Relaxed crystal structures

TiNb3Co4Ge4 (P-43m), relaxed in r2SCAN:
{"group": "P-43m", "cell": {"a": 5.66}, "sites": [["Ti", "1a", 0, 0, 0], ["Nb", "3c", 0, 0.5, 0.5], ["Co", "4e", 0.251, 0.251, 0.251], ["Ge", "1b", 0.5, 0.5, 0.5], ["Ge", "3d", 0.5, 0, 0]]}

Zr4CoNi3Ge4 (P-43m), relaxed in r2SCAN:
{"group": "P-43m", "cell": {"a": 5.866}, "sites": [["Co", "1a", 0, 0, 0], ["Ni", "3c", 0, 0.5, 0.5], ["Zr", "4e", 0.252, 0.252, 0.252], ["Ge", "4e", 0.7535, 0.7535, 0.7535]]}

TiNb15Co16Ge12Si4 (I-43m), relaxed in r2SCAN:
{"group": "I-43m", "cell": {"a": 11.299}, "sites": [["Ti", "2a", 0, 0, 0], ["Nb", "6b", 0, 0.5, 0.5], ["Nb", "24g", 0.2497, 0.2497, 0.0001], ["Si", "8c", 0.25, 0.25, 0.25], ["Ge", "12e", 0.2477, 0, 0], ["Ge", "12d", 0.25, 0.5, 0], ["Co", "8c", 0.1271, 0.1271, 0.1271], ["Co", "24g", 0.3738, 0.3738, 0.1264]]}

Nb15MoCo16Ge12Si4 (I-43m), relaxed in r2SCAN:
{"group": "I-43m", "cell": {"a": 11.295}, "sites": [["Mo", "2a", 0, 0, 0], ["Nb", "6b", 0, 0.5, 0.5], ["Nb", "24g", 0.2501, 0.2501, -0.0004], ["Si", "8c", 0.2493, 0.2493, 0.2493], ["Ge", "12e", 0.2494, 0, 0], ["Ge", "12d", 0.25, 0.5, 0], ["Co", "8c", 0.1237, 0.1237, 0.1237], ["Co", "24g", 0.3735, 0.3735, 0.1264]]}

Sc2CoRhGe2 (P21/m), relaxed in r2SCAN:
{"group": "P2_1/m", "cell": {"a": 6.541, "b": 4.111, "c": 7.127, "beta": 89.08}, "sites": [["Sc", "2e", 0.0049, 0.25, 0.7049], ["Sc", "2e", 0.4928, 0.25, 0.8095], ["Co", "2e", 0.1565, 0.25, 0.0611], ["Rh", "2e", 0.6569, 0.25, 0.4396], ["Ge", "2e", 0.7901, 0.25, 0.0988], ["Ge", "2e", 0.2792, 0.25, 0.3776]]}

Nb16Co16AlGe12Si3 (I-43m), relaxed in r2SCAN:
{"group": "I-43m", "cell": {"a": 11.322}, "sites": [["Al", "2a", 0, 0, 0], ["Si", "6b", 0, 0.5, 0.5], ["Ge", "24g", 0.25, 0.25, 0.0002], ["Nb", "8c", 0.2506, 0.2506, 0.2506], ["Nb", "12e", 0.2513, 0, 0], ["Nb", "12d", 0.25, 0.5, 0], ["Co", "8c", 0.1264, 0.1264, 0.1264], ["Co", "24g", 0.3764, 0.3764, 0.1234]]}

TiNb15Co16Ge12Si4 (Pm), relaxed in r2SCAN:
{"group": "Pm", "cell": {"a": 6.288, "b": 14.827, "c": 7.069, "beta": 89.73}, "sites": [["Ti", "1a", 0.0193, 0, 0.6874], ["Nb", "2c", 0.0198, 0.2504, 0.682], ["Nb", "1b", 0.0198, 0.5, 0.6824], ["Nb", "1a", 0.5218, 0, 0.8161], ["Nb", "2c", 0.5223, 0.2491, 0.816], ["Nb", "1b", 0.5223, 0.5, 0.8169], ["Nb", "2c", 0.9782, 0.1253, 0.31], ["Nb", "2c", 0.9772, 0.3747, 0.3112], ["Nb", "2c", 0.4849, 0.1241, 0.1797], ["Nb", "2c", 0.4859, 0.3751, 0.1792], ["Co", "1a", 0.1333, 0, 0.0616], ["Co", "2c", 0.1317, 0.2497, 0.0604], ["Co", "1b", 0.1318, 0.5, 0.0608], ["Co", "1a", 0.6425, 0, 0.4281], ["Co", "2c", 0.6434, 0.25, 0.4266], ["Co", "1b", 0.6431, 0.5, 0.4268], ["Co", "2c", 0.8567, 0.1253, 0.94], ["Co", "2c", 0.857, 0.375, 0.9412], ["Co", "2c", 0.3638, 0.1255, 0.5602], ["Co", "2c", 0.3613, 0.3752, 0.5597], ["Si", "1a", 0.7744, 0, 0.112], ["Si", "2c", 0.7726, 0.2497, 0.1126], ["Si", "1b", 0.7738, 0.5, 0.1127], ["Ge", "1a", 0.267, 0, 0.3843], ["Ge", "2c", 0.2709, 0.25, 0.3784], ["Ge", "1b", 0.27, 0.5, 0.3783], ["Ge", "2c", 0.2279, 0.1243, 0.8793], ["Ge", "2c", 0.2298, 0.3749, 0.8812], ["Ge", "2c", 0.7341, 0.1242, 0.6154], ["Ge", "2c", 0.729, 0.3749, 0.6156]]}

TiNb15Co16Ge12Si4 (R3m), relaxed in r2SCAN:
{"group": "R3m", "cell": {"a": 15.977, "c": 9.788}, "sites": [["Ti", "3a", 0, 0, -0.0022], ["Nb", "9b", 0.9171, 0.0829, 0.3346], ["Nb", "9b", 0.0828, 0.9172, 0.6676], ["Nb", "18c", 0.7513, 0, -0.001], ["Nb", "9b", 0.1672, 0.8328, 0.3337], ["Ge", "9b", 0.0824, 0.9176, 0.1655], ["Si", "9b", 0.9177, 0.0823, 0.8343], ["Si", "3a", 0, 0, 0.5011], ["Ge", "9b", 0.8335, 0.1665, 0.1663], ["Ge", "18c", 0.7496, 0.7499, 0.4999], ["Co", "3a", 0, 0, 0.2569], ["Co", "9b", 0.835, 0.165, 0.915], ["Co", "9b", 0.0823, 0.9177, 0.9138], ["Co", "9b", 0.9179, 0.0821, 0.586], ["Co", "18c", 0.7501, 0.7501, 0.2499]]}

TiNb15Co16Ge12Si4 (I-43m), relaxed in revTPSS:
{"group": "I-43m", "cell": {"a": 11.252}, "sites": [["Ti", "2a", 0, 0, 0], ["Nb", "6b", 0, 0.5, 0.5], ["Nb", "24g", 0.2497, 0.2497, 0.0001], ["Si", "8c", 0.25, 0.25, 0.25], ["Ge", "12e", 0.2478, 0, 0], ["Ge", "12d", 0.25, 0.5, 0], ["Co", "8c", 0.1268, 0.1268, 0.1268], ["Co", "24g", 0.3738, 0.3738, 0.1263]]}
